Relaxed surfaces of Sr2Pt (Pnma)

Miller indices refer to the conventional cell with roughly a = 14.6 Å, b = 4.4 Å, c = 7.1 Å. A slab's termination, or an adsorbate's site, needn't be the most stable one. Unless it was free, the lattice is the bulk crystal's, which may come from another functional.

A (102) slab (12 Pt and 24 Sr atoms), relaxed in r2SCAN with the first 16 atoms held:
36
Lattice="4.418 0 0 0 30.3228 0 0 0 27.9974" pbc="T T F"
Sr 3.313 2.381 11.97
Sr 3.313 14.977 12.218
Pt 1.104 23.799 12.202
Sr 1.104 29.063 12.477
Pt 3.313 5.208 13.028
Sr 1.104 11.504 13.424
Sr 3.313 25.467 13.396
Pt 1.104 1.44 13.791
Sr 3.313 7.908 14.343
Pt 3.313 13.171 14.617
Sr 1.104 21.994 14.602
Sr 1.104 4.267 14.85
Sr 3.313 18.374 15.421
Sr 3.313 0.646 15.669
Pt 1.104 9.469 15.653
Sr 1.104 14.733 15.928
Sr 1.104 20.455 7.815
Sr 3.313 16.755 8.611
Pt 3.313 19.579 9.537
Sr 1.104 25.836 10.042
Pt 1.104 15.787 10.368
Sr 3.313 22.232 10.938
Pt 3.313 27.484 11.185
Sr 1.104 6.095 11.304
Sr 1.104 18.594 11.374
Pt 3.313 21.224 16.504
Sr 3.313 11.117 16.768
Sr 1.104 27.529 16.906
Pt 1.104 17.402 17.268
Sr 3.313 23.951 17.739
Pt 3.313 29.223 18.11
Sr 1.104 20.219 18.265
Sr 3.313 16.532 18.997
Pt 1.104 25.468 19.068
Sr 1.104 0.441 19.272
Sr 3.313 27.119 20.214

A (201) slab (12 Pt and 24 Sr atoms), relaxed in r2SCAN:
36
Lattice="4.418 0 0 0 20.466 0 0 0 32.232" pbc="T T F"
Sr 1.104 15.915 7.746
Sr 3.313 19.221 9.375
Pt 3.313 16.215 9.647
Pt 1.104 0.772 9.876
Sr 3.313 2.679 10.195
Sr 3.313 13.264 10.267
Sr 1.104 16.305 11.7
Sr 1.104 6.369 11.997
Pt 3.313 8.394 12.212
Pt 1.104 13.32 12.291
Sr 1.104 10.355 12.636
Sr 1.104 0.274 12.796
Sr 3.313 13.641 14.325
Sr 3.313 3.647 14.527
Pt 3.313 0.654 14.793
Pt 1.104 5.651 14.917
Sr 3.313 7.694 15.11
Sr 3.313 18.15 15.394
Sr 1.104 0.783 16.838
Sr 1.104 11.239 17.122
Pt 3.313 13.283 17.315
Pt 1.104 18.279 17.439
Sr 1.104 15.287 17.705
Sr 1.104 5.293 17.907
Sr 3.313 18.659 19.436
Sr 3.313 8.578 19.597
Pt 3.313 5.613 19.941
Pt 1.104 10.539 20.02
Sr 3.313 12.565 20.235
Sr 3.313 2.628 20.532
Sr 1.104 5.669 21.965
Sr 1.104 16.255 22.037
Pt 3.313 18.161 22.357
Pt 1.104 2.718 22.585
Sr 1.104 20.178 22.857
Sr 3.313 3.019 24.486
